Relaxed structures: F-43m CuBr(110) on P-4m2 AlInP2(100) [zincblende (110)]

1 cell of CuBr(110) on 1 of AlInP2(100), with [1-10] along [010]; the film is strained by +1.1% and +0.6% in the plane and −1.1% along its normal. The learned potential PET-MAD placed the film on the substrate, for up to three pairs of terminations. DFT then relaxed up to 6 Å on each side of the interface, with the rest of the substrate held and the rest of the film rigid, and the same atoms of each slab alone.

The interface (5 Al, 12 Br, 12 Cu, 5 In and 10 P atoms), relaxed in r2SCAN+rVV10:
44
Lattice="3.9996 0 0 0 5.688 0 0 0 56" pbc="T T F"
P 1.995 3.938 7.09
In 3.994 5.266 7.672
P 0 1.528 9.228
Al 2.001 2.82 9.179
P 2.001 4.105 11.221
In 0.002 5.67 11.268
P 0 1.55 13.236
Al 2 2.844 13.236
In 0 0 15.236
P 2 4.138 15.236
P 0 1.55 17.236
Al 2 2.844 17.236
In 0 0 19.236
P 2 4.138 19.236
P 0.003 1.542 21.247
Al 2.003 2.842 21.227
P 2.005 4.157 23.219
In 0.005 0.022 23.283
Al 2.009 2.711 25.078
P 0.009 1.5 25.343
Cu 0.007 0.088 26.998
Br 2.014 4.15 27.191
Cu 2.036 2.579 29.087
Br 0.037 1.192 29.225
Br 2.055 4.016 31.103
Cu 0.057 5.395 31.165
Br 0.066 1.198 33.092
Cu 2.067 2.595 33.091
Br 2.065 4.042 35.059
Cu 0.067 5.439 35.057
Br 0.066 1.198 37.025
Cu 2.067 2.595 37.024
Br 2.065 4.042 38.991
Cu 0.067 5.439 38.99
Br 0.066 1.198 40.957
Cu 2.067 2.595 40.956
Br 2.065 4.042 42.923
Cu 0.067 5.439 42.922
Br 0.07 1.363 44.742
Cu 2.072 2.724 45.135
Br 2.078 4.409 46.826
Cu 0.082 0.313 46.918
Cu 2.08 2.086 47.678
Br 0.079 1.555 48.925

The strained slab of F-43m CuBr(110) alone (12 Br and 12 Cu atoms), relaxed in r2SCAN+rVV10:
24
Lattice="3.9996 0 0 0 5.688 0 0 0 35.84" pbc="T T F"
Br 2.145 4.401 7.029
Cu 0.168 5.098 8.173
Cu 1.661 3.174 9.001
Br 3.807 1.599 9.127
Cu 0.143 5.573 10.76
Br 2.092 4.221 11.157
Br 0.077 1.21 12.978
Cu 2.079 2.606 12.977
Br 2.077 4.054 14.944
Cu 0.079 5.45 14.943
Br 0.077 1.21 16.911
Cu 2.079 2.606 16.91
Br 2.077 4.054 18.877
Cu 0.079 5.45 18.876
Br 0.077 1.21 20.843
Cu 2.079 2.606 20.842
Br 2.077 4.054 22.809
Cu 0.079 5.45 22.808
Br 0.081 1.374 24.628
Cu 2.083 2.735 25.021
Br 2.089 4.42 26.712
Cu 0.093 0.324 26.804
Cu 2.091 2.097 27.564
Br 0.091 1.566 28.811

The interface (5 Al, 12 Br, 12 Cu, 5 In and 10 P atoms), relaxed in r2SCAN+rVV10:
44
Lattice="3.9996 0 0 0 5.688 0 0 0 56" pbc="T T F"
P 3.997 1.447 6.984
Al 1.998 2.474 7.659
In 0.002 0.021 9.109
P 2 4.163 9.277
P 0.001 1.526 11.196
Al 2.001 2.829 11.254
In 0 0 13.225
P 2 4.138 13.225
P 0 1.55 15.225
Al 2 2.844 15.225
In 0 0 17.225
P 2 4.138 17.225
P 0 1.55 19.225
Al 2 2.844 19.225
In 0.002 0.002 21.227
P 2.002 4.138 21.221
P 0.004 1.559 23.241
Al 2.004 2.855 23.233
In 0.006 5.509 25.051
P 2.006 4.05 25.26
Cu 2.002 2.801 27.042
Br 0.008 1.275 27.42
Br 2.022 3.988 29.261
Cu 0.022 5.366 29.283
Br 0.03 1.151 31.243
Cu 2.031 2.544 31.227
Br 2.034 3.989 33.199
Cu 0.036 5.385 33.198
Br 0.035 1.145 35.165
Cu 2.036 2.541 35.164
Br 2.034 3.989 37.131
Cu 0.036 5.385 37.13
Br 0.035 1.145 39.097
Cu 2.036 2.541 39.096
Br 2.034 3.989 41.063
Cu 0.036 5.385 41.062
Br 0.035 1.145 43.029
Cu 2.036 2.541 43.028
Br 2.038 4.153 44.848
Cu 0.041 5.514 45.241
Br 0.047 1.511 46.932
Cu 2.051 3.103 47.024
Cu 0.049 4.876 47.784
Br 2.048 4.345 49.031
